Relaxed structures: Fm-3m PbSe(100) on Fm-3m RbF(100)

4 cells of PbSe(100) on 5 of RbF(100), with [01-1] along [01-3]; the film is strained by +1.7% and +1.7% in the plane and −0.3% along its normal. The learned potential PET-MAD placed the film on the substrate, for up to three pairs of terminations. DFT then relaxed up to 6 Å on each side of the interface, with the rest of the substrate held and the rest of the film rigid, and the same atoms of each slab alone.

The interface (35 F, 32 Pb, 35 Rb and 32 Se atoms), relaxed in r2SCAN+rVV10:
134
Lattice="3.9514 7.9028 0 -7.9028 3.9514 0 0 0 56" pbc="T T F"
Rb 0 0.001 7.254
F -1.976 1.975 7.307
Rb -3.951 3.952 7.254
Rb 0 3.952 7.254
F -5.927 5.926 7.307
F -1.976 5.927 7.307
F 1.975 5.926 7.307
Rb -3.951 7.904 7.254
Rb 0 7.904 7.254
F -1.976 9.878 7.307
F 0.001 0.005 10.028
F -3.951 3.956 10.028
F 0.001 3.956 10.028
F -3.951 7.907 10.028
F 0.001 7.907 10.028
Rb -1.966 1.984 10.059
Rb -5.917 5.936 10.059
Rb -1.966 5.936 10.059
Rb 1.985 5.936 10.059
Rb -1.966 9.887 10.059
Rb 0 0 12.854
F -1.976 1.976 12.854
Rb -3.951 3.951 12.854
Rb 0 3.951 12.854
F -5.927 5.927 12.854
F -1.976 5.927 12.854
F 1.976 5.927 12.854
Rb -3.951 7.903 12.854
Rb 0 7.903 12.854
F -1.976 9.879 12.854
F 0 0 15.648
Rb -1.976 1.976 15.648
F -3.951 3.951 15.648
F 0 3.951 15.648
Rb -5.927 5.927 15.648
Rb -1.976 5.927 15.648
Rb 1.976 5.927 15.648
F -3.951 7.903 15.648
F 0 7.903 15.648
Rb -1.976 9.879 15.648
Rb 0 0 18.442
F -1.976 1.976 18.442
Rb -3.951 3.951 18.442
Rb 0 3.951 18.442
F -5.927 5.927 18.442
F -1.976 5.927 18.442
F 1.976 5.927 18.442
Rb -3.951 7.903 18.442
Rb 0 7.903 18.442
F -1.976 9.879 18.442
Rb -1.937 5.922 21.197
Rb 1.975 5.928 21.223
F 0.022 7.939 21.246
Rb -2.015 9.867 21.195
F -0.019 0.052 21.267
Rb -1.991 2.002 21.291
F 0.032 3.895 21.267
F -3.967 3.959 21.274
Rb -5.927 5.897 21.277
F -3.988 7.847 21.256
F -1.938 5.925 23.844
F -2.03 9.877 23.84
F 1.976 5.898 23.907
Rb -3.943 3.93 24.105
Rb 0.024 4.021 24.117
Rb -3.909 7.845 24.059
Rb 3.879 7.814 24.108
Rb -0.028 7.957 24.051
F -1.97 2.067 24.33
F -5.936 5.778 24.686
Pb -5.913 5.269 27.125
Pb -2.087 2.74 27.268
Se -3.101 6.041 27.315
Se -0.95 9.839 27.319
Se 1.034 4.006 27.411
Se 2.814 7.926 27.401
Pb -0.042 6.99 27.539
Pb -4.024 8.909 27.526
Se -2.019 2.994 30.229
Pb 0.908 3.94 30.329
Se -5.986 4.974 30.301
Pb -3.057 5.911 30.256
Se -0.068 6.939 30.344
Pb 2.96 7.969 30.325
Se -3.987 8.933 30.329
Pb -1.029 9.975 30.262
Pb -2.028 2.991 33.437
Se 0.935 3.979 33.437
Pb -5.98 4.966 33.437
Se -3.016 5.954 33.437
Pb -0.052 6.942 33.437
Se 2.911 7.93 33.437
Pb -4.004 8.918 33.437
Se -1.04 9.906 33.437
Se -2.028 2.991 36.502
Pb 0.935 3.979 36.502
Se -5.98 4.966 36.502
Pb -3.016 5.954 36.502
Se -0.052 6.942 36.502
Pb 2.911 7.93 36.502
Se -4.004 8.918 36.502
Pb -1.04 9.906 36.502
Pb -2.028 2.991 39.566
Se 0.935 3.979 39.566
Pb -5.98 4.966 39.566
Se -3.016 5.954 39.566
Pb -0.052 6.942 39.566
Se 2.911 7.93 39.566
Pb -4.004 8.918 39.566
Se -1.04 9.906 39.566
Se -2.028 2.991 42.631
Pb 0.935 3.979 42.631
Se -5.98 4.966 42.631
Pb -3.016 5.954 42.631
Se -0.052 6.942 42.631
Pb 2.911 7.93 42.631
Se -4.004 8.918 42.631
Pb -1.04 9.906 42.631
Pb -2.023 2.975 45.833
Se 0.956 3.936 45.821
Pb -5.975 4.951 45.833
Se -2.996 5.912 45.821
Pb -0.048 6.926 45.833
Se 2.931 7.888 45.821
Pb -3.999 8.902 45.833
Se -1.02 9.863 45.821
Se -1.978 2.907 48.718
Pb 0.882 4.073 48.69
Se -5.929 4.883 48.718
Pb -3.069 6.049 48.69
Se -0.002 6.858 48.718
Pb 2.858 8.025 48.69
Se -3.954 8.834 48.718
Pb -1.093 10.001 48.69

The strained slab of Fm-3m PbSe(100) alone (32 Pb and 32 Se atoms), relaxed in r2SCAN+rVV10:
64
Lattice="3.9514 7.9028 0 -7.9028 3.9514 0 0 0 34.56" pbc="T T F"
Pb -1.997 3.091 6.624
Se 0.894 3.852 6.596
Pb -6.1 5.017 6.622
Se -2.914 5.871 6.594
Pb -0.173 6.994 6.624
Se 3.017 7.85 6.598
Pb -3.976 9.016 6.623
Se -1.088 9.775 6.595
Se -2.022 2.921 9.494
Pb 0.931 3.947 9.48
Se -5.955 4.905 9.494
Pb -3.013 5.923 9.486
Se -0.025 6.886 9.497
Pb 2.916 7.903 9.487
Se -3.999 8.85 9.493
Pb -1.044 9.876 9.48
Pb -2.032 2.978 12.685
Se 0.932 3.966 12.685
Pb -5.983 4.954 12.685
Se -3.02 5.942 12.685
Pb -0.056 6.93 12.685
Se 2.908 7.917 12.685
Pb -4.008 8.905 12.685
Se -1.044 9.893 12.685
Se -2.032 2.978 15.749
Pb 0.932 3.966 15.749
Se -5.983 4.954 15.749
Pb -3.02 5.942 15.749
Se -0.056 6.93 15.749
Pb 2.908 7.917 15.749
Se -4.008 8.905 15.749
Pb -1.044 9.893 15.749
Pb -2.032 2.978 18.814
Se 0.932 3.966 18.814
Pb -5.983 4.954 18.814
Se -3.02 5.942 18.814
Pb -0.056 6.93 18.814
Se 2.908 7.917 18.814
Pb -4.008 8.905 18.814
Se -1.044 9.893 18.814
Se -2.032 2.978 21.878
Pb 0.932 3.966 21.878
Se -5.983 4.954 21.878
Pb -3.02 5.942 21.878
Se -0.056 6.93 21.878
Pb 2.908 7.917 21.878
Se -4.008 8.905 21.878
Pb -1.044 9.893 21.878
Pb -2.027 2.962 25.08
Se 0.952 3.924 25.068
Pb -5.979 4.938 25.08
Se -2.999 5.899 25.068
Pb -0.051 6.914 25.08
Se 2.928 7.875 25.068
Pb -4.003 8.889 25.08
Se -1.024 9.851 25.068
Pb 0.879 4.061 27.937
Pb -3.073 6.037 27.937
Pb 2.854 8.012 27.937
Pb -1.097 9.988 27.937
Se -1.982 2.894 27.966
Se -5.933 4.87 27.966
Se -0.006 6.846 27.966
Se -3.957 8.822 27.966
